Relaxed structures: Amm2 BaTiO3(100) on P42/nmc ZrO2(001)

4 cells of BaTiO3(100) on 5 of ZrO2(001), with [01-1] along [120]; the film is strained by +0.3% and +0.0% in the plane and +0.1% along its normal. The learned potential PET-MAD placed the film on the substrate, for up to three pairs of terminations. DFT then relaxed up to 6 Å on each side of the interface, with the rest of the substrate held and the rest of the film rigid, and the same atoms of each slab alone.

The strained slab of Amm2 BaTiO3(100) alone (20 Ba, 60 O and 20 Ti atoms), relaxed in r2SCAN+rVV10:
100
Lattice="3.5958 7.1917 0 -7.1917 3.5958 0 0 0 32" pbc="T T F"
O -0.062 1.335 7.099
O -3.658 3.131 7.099
O -0.936 3.952 7.098
O 1.736 4.929 7.099
O -4.53 5.75 7.098
O -1.86 6.729 7.099
O 0.864 7.548 7.098
O -2.734 9.346 7.099
Ti 0.612 3.015 7.211
Ti -2.983 4.811 7.21
Ti 2.411 6.608 7.211
Ti -1.186 8.409 7.211
Ba -1.994 2.143 8.998
Ba -5.591 3.943 8.998
Ba -0.197 5.74 8.998
Ba -3.792 7.536 8.999
O 0.772 3.069 9.082
O -2.823 4.866 9.082
O 2.571 6.664 9.082
O -1.026 8.463 9.082
O -0.113 1.303 11.073
Ti 0.616 3.008 11.085
O -3.709 3.101 11.073
O -1.001 3.943 11.069
Ti -2.98 4.805 11.085
O 1.685 4.899 11.073
O -4.597 5.74 11.069
Ti 2.414 6.603 11.085
O -1.911 6.697 11.073
O 0.797 7.538 11.069
Ti -1.182 8.401 11.085
O -2.799 9.337 11.069
Ba -1.951 2.115 13.051
O 0.719 3.085 13.051
Ba -5.547 3.913 13.051
O -2.877 4.883 13.051
Ba -0.153 5.711 13.051
O 2.517 6.681 13.051
Ba -3.749 7.509 13.051
O -1.079 8.479 13.051
O -0.171 1.312 15.038
Ti 0.773 2.948 15.038
O -3.767 3.111 15.038
O -1.117 3.983 15.038
Ti -2.823 4.746 15.038
O 1.627 4.908 15.038
O -4.713 5.781 15.038
Ti 2.571 6.544 15.038
O -1.969 6.706 15.038
O 0.681 7.579 15.038
Ti -1.025 8.342 15.038
O -2.915 9.377 15.038
Ba -1.951 2.115 17.025
O 0.719 3.085 17.026
Ba -5.547 3.913 17.025
O -2.877 4.883 17.026
Ba -0.153 5.711 17.025
O 2.517 6.681 17.026
Ba -3.749 7.509 17.025
O -1.079 8.479 17.026
O -0.171 1.312 19.013
Ti 0.773 2.948 19.012
O -3.767 3.111 19.013
O -1.117 3.983 19.013
Ti -2.823 4.746 19.012
O 1.627 4.908 19.013
O -4.713 5.781 19.013
Ti 2.571 6.544 19.012
O -1.969 6.706 19.013
O 0.681 7.579 19.013
Ti -1.025 8.342 19.012
O -2.915 9.377 19.013
Ba -1.951 2.114 20.972
O 0.719 3.086 20.98
Ba -5.547 3.912 20.972
O -2.877 4.884 20.98
Ba -0.153 5.71 20.972
O 2.517 6.682 20.98
Ba -3.749 7.508 20.972
O -1.079 8.48 20.98
O -0.161 1.292 23.006
Ti 0.765 2.964 23.021
O -3.757 3.09 23.006
O -1.101 3.975 23.006
Ti -2.83 4.762 23.021
O 1.637 4.888 23.006
O -4.696 5.773 23.006
Ti 2.563 6.559 23.021
O -1.959 6.686 23.006
O 0.697 7.571 23.006
Ti -1.033 8.357 23.021
O -2.898 9.368 23.006
Ba -1.946 2.11 24.862
O 0.715 3.089 24.911
Ba -5.542 3.908 24.862
O -2.881 4.887 24.911
Ba -0.148 5.706 24.862
O 2.513 6.685 24.911
Ba -3.744 7.504 24.862
O -1.083 8.483 24.911

The interface (20 Ba, 130 O, 20 Ti and 35 Zr atoms), relaxed in r2SCAN+rVV10:
205
Lattice="3.5958 7.1917 0 -7.1917 3.5958 0 0 0 51.84" pbc="T T F"
O -5.412 3.603 6.783
O -1.817 3.603 6.783
O 1.779 3.603 6.783
O -1.817 7.199 6.783
O 1.779 7.199 6.783
Zr -1.815 1.804 7.731
Zr -5.41 5.4 7.731
Zr -1.815 5.4 7.731
Zr 1.781 5.4 7.731
Zr -1.815 8.995 7.731
O -3.612 1.808 8.668
O -0.016 1.808 8.668
O -3.612 5.404 8.668
O -0.016 5.404 8.668
O -3.612 9 8.668
O -5.41 3.605 9.4
O -1.815 3.605 9.4
O 1.781 3.605 9.4
O -1.815 7.201 9.4
O 1.781 7.201 9.4
Zr -3.615 3.597 10.37
Zr -0.019 3.597 10.37
Zr -3.615 7.193 10.37
Zr -0.019 7.193 10.37
Zr 3.577 7.193 10.37
O -0.006 1.799 11.376
O -3.602 5.395 11.376
O -0.006 5.395 11.376
O -3.602 8.991 11.376
O -0.006 8.991 11.376
O -5.395 3.596 11.98
O -1.799 3.596 11.98
O 1.796 3.596 11.98
O -1.8 7.192 11.98
O 1.796 7.192 11.98
Zr -1.798 1.798 12.99
Zr -5.394 5.394 12.99
Zr -1.798 5.394 12.99
Zr 1.798 5.394 12.99
Zr -1.798 8.99 12.99
O -3.596 1.798 14.031
O 0 1.798 14.031
O -3.596 5.394 14.031
O 0 5.394 14.031
O -3.596 8.99 14.031
O -5.394 3.596 14.549
O -1.798 3.596 14.549
O 1.798 3.596 14.549
O -1.798 7.192 14.549
O 1.798 7.192 14.549
Zr 0 0 15.59
Zr -3.596 3.596 15.59
Zr 0 3.596 15.59
Zr -3.596 7.192 15.59
Zr 0 7.192 15.59
O -3.596 1.798 16.631
O 0 1.798 16.631
O -3.596 5.394 16.631
O 0 5.394 16.631
O -3.596 8.99 16.631
O -5.394 3.596 17.15
O -1.798 3.596 17.15
O 1.798 3.596 17.15
O -1.798 7.192 17.15
O 1.798 7.192 17.15
Zr -1.798 1.798 18.191
Zr -5.394 5.394 18.191
Zr -1.798 5.394 18.191
Zr 1.798 5.394 18.191
Zr -1.798 8.99 18.191
O -3.597 1.808 19.208
O -0.003 1.808 19.203
O -3.595 5.399 19.203
O -0.001 5.393 19.208
O -3.597 8.995 19.204
O -5.402 3.604 19.801
O -1.81 3.603 19.815
O 1.787 3.607 19.801
O -1.804 7.205 19.81
O 1.786 7.199 19.802
Zr -3.602 3.594 20.813
Zr -0.001 3.62 20.806
Zr -3.598 7.227 20.808
Zr 0.002 7.208 20.809
Zr 3.594 7.187 20.805
O -0.077 1.805 21.78
O -3.689 5.411 21.781
O -0.104 5.418 21.791
O -3.693 9.006 21.777
O -0.085 8.991 21.795
O -5.496 3.575 22.501
O -1.915 3.602 22.544
O 1.673 3.643 22.501
O -1.953 7.231 22.543
O 1.705 7.194 22.526
Zr -5.489 5.407 23.378
Zr -1.837 1.795 23.47
Zr -1.965 5.421 23.452
Zr 1.638 5.412 23.481
Zr -1.861 9.009 23.5
O -0.027 1.878 24.395
O -3.761 5.323 24.395
O -0.185 5.507 24.393
O -0.033 8.92 24.403
O -3.718 9.014 24.387
O -1.142 0.944 27.172
O -4.733 2.762 27.169
Ba -2.072 3.63 27.222
O 0.763 4.535 27.182
Ba -5.662 5.426 27.219
O -2.829 6.363 27.184
Ba -0.233 7.22 27.187
Ba -3.83 9.021 27.253
Ti -1.193 0.914 29.065
O -2.895 1.852 29.082
Ti -4.783 2.709 29.067
O -0.203 2.766 29.073
O -6.49 3.648 29.096
Ti 0.605 4.515 29.064
O -3.78 4.564 29.072
O -1.07 5.416 29.083
Ti -2.985 6.313 29.065
O 1.592 6.37 29.107
O -4.665 7.21 29.1
O -1.983 8.168 29.107
O -1.095 0.961 31.113
O -4.686 2.761 31.112
Ba -2.049 3.63 31.116
O 0.716 4.543 31.112
Ba -5.645 5.428 31.113
O -2.874 6.342 31.113
Ba -0.249 7.226 31.115
Ba -3.847 9.024 31.119
Ti -1.224 0.916 33.079
O -2.859 1.823 33.08
Ti -4.82 2.714 33.079
O -0.169 2.776 33.079
O -6.455 3.621 33.08
Ti 0.573 4.512 33.079
O -3.765 4.574 33.079
O -1.061 5.419 33.08
Ti -3.022 6.31 33.079
O 1.629 6.372 33.079
O -4.657 7.217 33.08
O -1.967 8.17 33.079
O -1.083 0.955 35.067
O -4.678 2.753 35.067
Ba -2.055 3.631 35.067
O 0.715 4.551 35.067
Ba -5.65 5.429 35.067
O -2.881 6.349 35.067
Ba -0.257 7.227 35.067
Ba -3.853 9.025 35.067
Ti -1.224 0.916 37.054
O -2.859 1.823 37.054
Ti -4.82 2.714 37.054
O -0.169 2.776 37.054
O -6.455 3.621 37.054
Ti 0.573 4.512 37.054
O -3.765 4.574 37.054
O -1.061 5.419 37.054
Ti -3.022 6.31 37.054
O 1.629 6.372 37.054
O -4.657 7.217 37.054
O -1.967 8.17 37.054
O -1.083 0.955 39.041
O -4.678 2.753 39.041
Ba -2.055 3.631 39.041
O 0.715 4.551 39.041
Ba -5.65 5.429 39.041
O -2.881 6.349 39.041
Ba -0.257 7.227 39.041
Ba -3.853 9.025 39.041
Ti -1.242 0.905 41.003
O -2.838 1.833 41.02
Ti -4.838 2.703 41.003
O -0.161 2.795 41.019
O -6.434 3.631 41.02
Ti 0.556 4.501 41.003
O -3.757 4.593 41.019
O -1.04 5.429 41.02
Ti -3.04 6.299 41.003
O 1.637 6.391 41.019
O -4.636 7.226 41.02
O -1.959 8.189 41.019
O -1.074 0.958 43.004
O -4.67 2.756 43.004
O 0.724 4.554 43.004
O -2.872 6.352 43.004
Ba -2.05 3.632 43.086
Ba -5.646 5.43 43.086
Ba -0.252 7.228 43.086
Ba -3.848 9.026 43.086
Ti -1.238 0.908 44.882
Ti -4.833 2.706 44.882
Ti 0.56 4.504 44.882
Ti -3.036 6.302 44.882
O -2.78 1.842 45.002
O -0.11 2.822 45
O -6.376 3.64 45.002
O -3.706 4.62 45
O -0.982 5.438 45.002
O 1.688 6.418 45
O -4.578 7.236 45.002
O -1.908 8.216 45

The strained slab of Amm2 BaTiO3(100) alone (20 Ba, 60 O and 20 Ti atoms), relaxed in r2SCAN+rVV10:
100
Lattice="3.5958 7.1917 0 -7.1917 3.5958 0 0 0 32" pbc="T T F"
O -1.079 0.959 7.085
O -4.675 2.757 7.086
Ba -2.05 3.632 7.138
O 0.719 4.555 7.086
Ba -5.646 5.431 7.137
O -2.877 6.353 7.086
Ba -0.253 7.228 7.138
Ba -3.849 9.026 7.138
Ti -1.19 0.923 8.978
O -2.876 1.838 8.995
Ti -4.786 2.722 8.978
O -0.191 2.774 8.995
O -6.472 3.636 8.995
Ti 0.607 4.519 8.978
O -3.787 4.572 8.995
O -1.078 5.434 8.995
Ti -2.988 6.318 8.978
O 1.607 6.37 8.995
O -4.674 7.232 8.995
O -1.989 8.167 8.995
O -1.081 0.958 11.014
O -4.677 2.756 11.014
Ba -2.045 3.635 11.031
O 0.717 4.554 11.014
Ba -5.641 5.433 11.031
O -2.879 6.352 11.014
Ba -0.247 7.231 11.031
Ba -3.843 9.029 11.031
Ti -1.22 0.92 12.988
O -2.855 1.827 12.988
Ti -4.816 2.718 12.988
O -0.165 2.78 12.988
O -6.45 3.625 12.988
Ti 0.577 4.516 12.988
O -3.761 4.578 12.988
O -1.057 5.423 12.988
Ti -3.018 6.314 12.988
O 1.633 6.376 12.988
O -4.653 7.221 12.988
O -1.963 8.174 12.988
O -1.079 0.959 14.975
O -4.674 2.757 14.975
Ba -2.05 3.635 14.975
O 0.719 4.555 14.975
Ba -5.646 5.433 14.975
O -2.876 6.353 14.975
Ba -0.253 7.231 14.975
Ba -3.848 9.029 14.975
Ti -1.22 0.92 16.962
O -2.855 1.827 16.962
Ti -4.816 2.718 16.962
O -0.165 2.78 16.962
O -6.45 3.625 16.962
Ti 0.577 4.516 16.962
O -3.761 4.578 16.962
O -1.057 5.423 16.962
Ti -3.018 6.314 16.962
O 1.633 6.376 16.962
O -4.653 7.221 16.962
O -1.963 8.174 16.962
O -1.079 0.959 18.95
O -4.674 2.757 18.95
Ba -2.05 3.635 18.95
O 0.719 4.555 18.95
Ba -5.646 5.433 18.95
O -2.876 6.353 18.95
Ba -0.253 7.231 18.95
Ba -3.848 9.029 18.95
Ti -1.238 0.909 20.912
O -2.834 1.837 20.928
Ti -4.834 2.707 20.912
O -0.157 2.799 20.928
O -6.43 3.635 20.928
Ti 0.56 4.505 20.912
O -3.753 4.597 20.928
O -1.036 5.433 20.928
Ti -3.036 6.303 20.912
O 1.641 6.395 20.928
O -4.632 7.23 20.928
O -1.955 8.193 20.928
O -1.07 0.962 22.912
O -4.666 2.76 22.912
O 0.728 4.558 22.912
O -2.868 6.356 22.912
Ba -2.046 3.636 22.995
Ba -5.642 5.434 22.995
Ba -0.248 7.232 22.995
Ba -3.844 9.03 22.995
Ti -1.234 0.912 24.79
Ti -4.829 2.71 24.79
Ti 0.564 4.508 24.79
Ti -3.031 6.306 24.79
O -2.776 1.846 24.91
O -0.106 2.826 24.909
O -6.372 3.644 24.91
O -3.702 4.624 24.909
O -0.978 5.441 24.91
O 1.692 6.422 24.909
O -4.574 7.239 24.91
O -1.904 8.22 24.909
